Relaxed structures: P63/mcm Zr5Ge3(0001) on R-3m KSmS2(0001)

1 cell of Zr5Ge3(0001) on 4 of KSmS2(0001), with [1-210] along [2-1-10]; the film is strained by +2.1% and +2.1% in the plane and −0.9% along its normal. The learned potential PET-MAD placed the film on the substrate, for up to three pairs of terminations. DFT then relaxed up to 6 Å on each side of the interface, with the rest of the substrate held and the rest of the film rigid, and the same atoms of each slab alone.

The interface (15 Ge, 12 K, 24 S, 12 Sm and 25 Zr atoms), relaxed in r2SCAN+rVV10:
88
Lattice="4.1143 7.1262 0 -8.2287 0 0 0 0 50.4" pbc="T T F"
K -2.057 3.595 7.238
K 2.057 3.595 7.238
S -4.115 2.396 9.048
S -0.001 2.396 9.048
S -2.058 5.921 9.095
S 2.056 5.921 9.095
Sm -6.173 1.159 10.486
Sm -2.058 1.159 10.486
Sm -4.118 4.771 10.552
Sm -0.004 4.771 10.552
S -4.115 0.022 11.972
S -0.001 0.022 11.972
S -6.173 3.542 11.972
S -2.058 3.542 11.972
K -4.114 2.375 14.09
K 0 2.375 14.09
K -2.057 5.938 14.09
K 2.057 5.938 14.09
S -6.171 1.188 16.215
S -2.057 1.188 16.215
S -4.114 4.751 16.215
S 0 4.751 16.215
Sm -4.114 0 17.733
Sm 0 0 17.733
Sm -2.057 3.563 17.733
Sm 2.057 3.563 17.733
S -4.114 2.375 19.252
S 0 2.375 19.252
S -2.057 5.938 19.252
S 2.057 5.938 19.252
K -6.171 1.188 21.377
K -2.057 1.188 21.377
K -4.114 4.751 21.377
K 0 4.751 21.377
S -8.182 0.023 23.463
S -4.162 0.026 23.465
S -6.173 3.505 23.465
S -2.058 3.56 23.517
Sm 2.057 5.936 24.862
Sm -4.11 2.379 25.026
Sm -0.006 2.372 25.025
Sm -2.054 5.932 25.025
S -2.065 1.142 26.417
S -4.146 4.777 26.416
S 0.043 4.763 26.412
S -6.172 1.185 26.748
K -2.054 3.563 28.205
K 2.059 5.929 28.454
Zr -6.182 1.166 29.344
Ge -5.225 3.486 30.747
Ge -0.532 6.308 30.729
Ge -0.428 0.812 30.756
Zr -3.108 1.716 31.093
Zr 0.042 3.541 31.11
Zr -3.119 5.36 31.1
Zr 2.04 5.897 32.079
Zr -6.162 1.165 32.248
Zr -0.999 1.714 33.631
Zr -4.187 3.534 33.628
Zr -0.995 5.378 33.617
Ge -3.634 0.762 33.671
Ge 1.135 3.547 33.685
Ge -3.679 6.305 33.675
Zr -6.163 1.159 35.032
Zr 2.05 5.908 35.028
Ge -0.471 0.781 36.43
Zr -3.105 1.714 36.43
Ge -5.231 3.529 36.43
Zr 0.044 3.528 36.431
Zr -3.11 5.351 36.432
Ge -0.47 6.278 36.431
Zr -6.169 1.154 37.816
Zr 2.058 5.904 37.817
Ge -3.629 0.741 39.212
Zr -0.999 1.713 39.204
Zr -4.154 3.519 39.204
Ge 1.145 3.561 39.213
Zr -1.018 5.349 39.204
Ge -3.685 6.287 39.213
Zr -6.17 1.156 40.546
Zr 2.052 5.903 40.798
Zr -3.084 1.758 41.791
Zr -0.016 3.531 41.787
Zr -3.083 5.306 41.791
Ge -0.42 0.767 42.016
Ge -5.269 3.492 42.019
Ge -0.485 6.336 42.026
Zr -6.179 1.161 43.245

The strained slab of P63/mcm Zr5Ge3(0001) alone (15 Ge and 25 Zr atoms), relaxed in r2SCAN+rVV10:
40
Lattice="4.1143 7.1262 0 -8.2287 0 0 0 0 26.88" pbc="T T F"
Zr -6.176 1.171 6.608
Ge -0.437 0.792 7.807
Ge -5.234 3.502 7.804
Ge -0.509 6.308 7.787
Zr -3.095 1.73 8.068
Zr 0.031 3.548 8.088
Zr -3.108 5.332 8.078
Zr 2.047 5.903 9.06
Zr -6.166 1.167 9.285
Zr -1.009 1.729 10.65
Zr -1.001 5.367 10.641
Ge -3.627 0.76 10.669
Zr -4.172 3.541 10.65
Ge 1.136 3.559 10.686
Ge -3.686 6.303 10.676
Zr -6.167 1.16 12.035
Zr 2.049 5.912 12.033
Ge -0.472 0.783 13.442
Zr -3.106 1.716 13.441
Ge -5.232 3.532 13.441
Zr 0.043 3.53 13.442
Zr -3.11 5.354 13.443
Ge -0.471 6.28 13.442
Zr -6.17 1.157 14.828
Zr 2.057 5.907 14.829
Ge -3.63 0.744 16.224
Zr -1 1.716 16.216
Zr -4.155 3.522 16.216
Ge 1.145 3.564 16.224
Zr -1.019 5.351 16.215
Ge -3.686 6.289 16.224
Zr -6.171 1.159 17.557
Zr 2.051 5.905 17.81
Zr -3.085 1.76 18.802
Zr -0.017 3.534 18.798
Zr -3.084 5.308 18.802
Ge -0.42 0.769 19.027
Ge -5.27 3.494 19.03
Ge -0.486 6.339 19.037
Zr -6.18 1.164 20.257

The interface (15 Ge, 12 K, 24 S, 12 Sm and 25 Zr atoms), relaxed in r2SCAN+rVV10:
88
Lattice="4.1143 7.1262 0 -8.2287 0 0 0 0 48" pbc="T T F"
K -2.057 3.595 6.707
K 2.057 3.595 6.707
S -4.115 2.396 8.517
S -0.001 2.396 8.517
S -2.058 5.921 8.563
S 2.056 5.921 8.563
Sm -6.173 1.159 9.955
Sm -2.058 1.159 9.955
Sm -4.118 4.771 10.021
Sm -0.004 4.771 10.021
S -4.115 0.022 11.441
S -0.001 0.022 11.441
S -6.173 3.542 11.441
S -2.058 3.542 11.441
K -4.114 2.375 13.559
K 0 2.375 13.559
K -2.057 5.938 13.559
K 2.057 5.938 13.559
S -6.171 1.188 15.684
S -2.057 1.188 15.684
S -4.114 4.751 15.684
S 0 4.751 15.684
Sm -4.114 0 17.202
Sm 0 0 17.202
Sm -2.057 3.563 17.202
Sm 2.057 3.563 17.202
S -4.114 2.375 18.721
S 0 2.375 18.721
S -2.057 5.938 18.721
S 2.057 5.938 18.721
K -6.171 1.188 20.846
K -2.057 1.188 20.846
K -4.114 4.751 20.846
K 0 4.751 20.846
S 4.087 7.122 22.932
S -4.086 0.043 22.972
S -2.108 3.524 22.992
S -6.149 3.56 23.001
Sm 0.016 2.351 24.407
Sm -2.054 5.963 24.435
Sm -4.134 2.341 24.544
Sm 2.071 5.969 24.502
S 0.005 4.782 25.764
S -6.206 1.124 25.958
S -2.181 1.104 26.167
S -4.043 4.85 26.151
K 1.826 3.489 27.628
K -1.613 3.529 27.723
Zr -3.425 0.652 28.709
Zr -3.854 5.822 28.781
Ge -4.388 3.317 30.069
Ge -1.113 6.139 30.061
Ge -1.038 0.615 30.247
Zr -6.662 1.581 30.538
Zr 1.61 5.196 30.468
Zr -1.443 3.337 30.679
Zr -3.575 0.984 31.646
Zr -3.556 5.69 31.677
Ge -6.079 0.568 33.11
Zr -0.519 1.505 33.106
Zr -5.573 3.343 33.07
Zr -0.507 5.157 33.097
Ge 2.138 6.11 33.099
Ge -2.654 3.34 33.172
Zr -3.577 0.97 34.495
Zr -3.577 5.719 34.493
Ge -1.05 0.598 35.88
Zr -6.642 1.525 35.88
Ge -4.518 3.345 35.881
Zr -1.559 3.346 35.88
Zr 1.589 5.168 35.882
Ge -1.05 6.095 35.88
Zr -3.576 0.97 37.283
Zr -3.574 5.72 37.281
Zr -0.5 1.55 38.609
Zr -5.624 3.347 38.61
Zr -0.497 5.138 38.608
Ge -6.084 0.562 38.681
Ge -2.673 3.345 38.679
Ge 2.146 6.128 38.681
Zr -3.58 0.973 40.224
Zr -3.576 5.721 40.225
Ge -1.042 0.61 41.35
Zr -6.664 1.566 41.286
Zr -1.52 3.347 41.284
Zr 1.568 5.135 41.289
Ge -1.039 6.08 41.348
Ge -4.533 3.346 41.351

The strained slab of P63/mcm Zr5Ge3(0001) alone (15 Ge and 25 Zr atoms), relaxed in r2SCAN+rVV10:
40
Lattice="4.1143 7.1262 0 -8.2287 0 0 0 0 25.6" pbc="T T F"
Zr -3.624 0.965 6.611
Zr -3.557 5.755 6.611
Ge -1.069 0.575 7.767
Ge -4.495 3.348 7.767
Ge -1.073 6.127 7.813
Zr -6.656 1.544 8.109
Zr -1.602 3.339 8.136
Zr 1.606 5.192 8.136
Zr -3.569 0.967 9.318
Zr -3.585 5.708 9.318
Ge -6.092 0.566 10.733
Zr -0.522 1.504 10.699
Zr -5.576 3.337 10.699
Zr -0.502 5.136 10.719
Ge -2.644 3.334 10.764
Ge 2.13 6.091 10.765
Zr -3.58 0.965 12.118
Zr -3.579 5.715 12.117
Ge -1.053 0.593 13.504
Zr -6.644 1.521 13.504
Ge -4.52 3.341 13.504
Zr -1.562 3.341 13.503
Zr 1.586 5.164 13.505
Ge -1.052 6.09 13.504
Zr -3.578 0.966 14.906
Zr -3.577 5.715 14.905
Zr -0.502 1.546 16.233
Zr -5.627 3.342 16.233
Zr -0.499 5.133 16.232
Ge -6.086 0.558 16.305
Ge -2.675 3.341 16.302
Ge 2.144 6.123 16.305
Zr -3.583 0.969 17.848
Zr -3.578 5.717 17.848
Zr -6.667 1.561 18.91
Zr -1.522 3.343 18.908
Zr 1.566 5.13 18.912
Ge -1.044 0.606 18.973
Ge -4.535 3.342 18.975
Ge -1.042 6.075 18.971

The interface (15 Ge, 12 K, 24 S, 12 Sm and 25 Zr atoms), relaxed in r2SCAN+rVV10:
88
Lattice="4.1143 7.1262 0 -8.2287 0 0 0 0 50.4" pbc="T T F"
K -2.057 3.595 7.174
K 2.057 3.595 7.174
S -4.115 2.396 8.984
S -0.001 2.396 8.984
S -2.058 5.921 9.03
S 2.056 5.921 9.03
Sm -6.173 1.159 10.422
Sm -2.058 1.159 10.422
Sm -4.118 4.771 10.488
Sm -0.004 4.771 10.488
S -4.115 0.022 11.908
S -0.001 0.022 11.908
S -6.173 3.542 11.908
S -2.058 3.542 11.908
K -4.114 2.375 14.026
K 0 2.375 14.026
K -2.057 5.938 14.026
K 2.057 5.938 14.026
S -6.171 1.188 16.151
S -2.057 1.188 16.151
S -4.114 4.751 16.151
S 0 4.751 16.151
Sm -4.114 0 17.669
Sm 0 0 17.669
Sm -2.057 3.563 17.669
Sm 2.057 3.563 17.669
S -4.114 2.375 19.187
S 0 2.375 19.187
S -2.057 5.938 19.187
S 2.057 5.938 19.187
K -6.171 1.188 21.312
K -2.057 1.188 21.312
K -4.114 4.751 21.312
K 0 4.751 21.312
S -2.062 3.545 23.411
S 2.06 3.589 23.438
S 0.004 7.122 23.411
S 4.101 7.119 23.41
Sm -4.118 2.353 24.931
Sm 0.004 2.354 24.924
Sm -2.062 5.938 24.905
Sm 2.052 5.989 24.982
S -6.165 1.116 26.379
S -4.16 4.758 26.437
S 0.022 4.757 26.409
S -2.047 1.254 26.515
K -6.202 3.321 28.205
K -2.068 3.88 28.247
Ge -7.266 0 30.895
Zr -4.401 0.021 30.923
Ge -3.772 2.713 30.929
Ge 0.37 4.457 30.885
Zr -1.152 1.768 31.082
Zr 3.004 5.319 31.07
Zr -6.337 2.406 32.073
Zr -2.151 4.738 32.088
Ge -5.38 0.014 33.615
Zr -3.211 1.787 33.666
Ge -0.581 2.775 33.666
Ge -4.68 4.34 33.66
Zr 0.889 5.318 33.656
Zr 4.05 7.124 33.685
Zr -6.292 2.37 35.019
Zr -2.163 4.758 35.021
Ge -7.225 0.004 36.432
Zr -4.267 0.004 36.431
Zr -1.119 1.827 36.433
Ge -3.757 2.753 36.431
Ge 0.357 4.382 36.431
Zr 2.993 5.31 36.432
Zr -6.284 2.378 37.817
Zr -2.171 4.754 37.818
Ge -5.355 0.003 39.202
Zr -0.063 0.005 39.217
Zr -3.225 1.827 39.218
Ge -0.577 2.762 39.203
Ge -4.692 4.371 39.202
Zr 0.887 5.302 39.216
Zr -6.282 2.379 40.596
Zr -2.171 4.756 40.597
Zr -4.243 0.008 41.799
Zr -1.133 1.801 41.799
Zr 2.977 5.344 41.796
Ge -7.173 0.007 42.13
Ge -3.781 2.799 42.129
Ge 0.331 4.341 42.123
Zr -6.286 2.388 43.307
Zr -2.171 4.759 43.307

The strained slab of P63/mcm Zr5Ge3(0001) alone (15 Ge and 25 Zr atoms), relaxed in r2SCAN+rVV10:
40
Lattice="4.1143 7.1262 0 -8.2287 0 0 0 0 25.6" pbc="T T F"
Ge 0.384 4.437 6.54
Ge -3.189 7.125 6.54
Ge -3.735 2.695 6.555
Zr -4.353 0.007 6.701
Zr -1.099 1.887 6.702
Zr 3.019 5.248 6.714
Zr -6.313 2.37 7.739
Zr -2.165 4.766 7.739
Ge -5.377 0.002 9.32
Zr -3.211 1.787 9.322
Ge -0.582 2.771 9.321
Ge -4.681 4.333 9.316
Zr 0.884 5.296 9.325
Zr 4.046 7.122 9.325
Zr -6.295 2.365 10.689
Zr -2.17 4.747 10.689
Zr -1.126 1.82 12.098
Ge -3.765 2.746 12.096
Ge 0.35 4.375 12.096
Zr 2.986 5.303 12.097
Ge -3.118 7.123 12.097
Zr -0.159 7.123 12.096
Zr -6.291 2.371 13.482
Zr -2.178 4.747 13.483
Zr -3.232 1.82 14.883
Ge -0.584 2.755 14.868
Ge -4.699 4.364 14.867
Zr 0.88 5.295 14.881
Ge -1.247 7.122 14.867
Zr 4.044 7.124 14.882
Zr -6.289 2.372 16.261
Zr -2.178 4.749 16.262
Zr -4.25 0.001 17.464
Zr -1.14 1.794 17.464
Zr 2.97 5.337 17.461
Ge -7.18 0 17.795
Ge -3.788 2.792 17.794
Ge 0.323 4.334 17.788
Zr -6.293 2.381 18.972
Zr -2.178 4.752 18.972
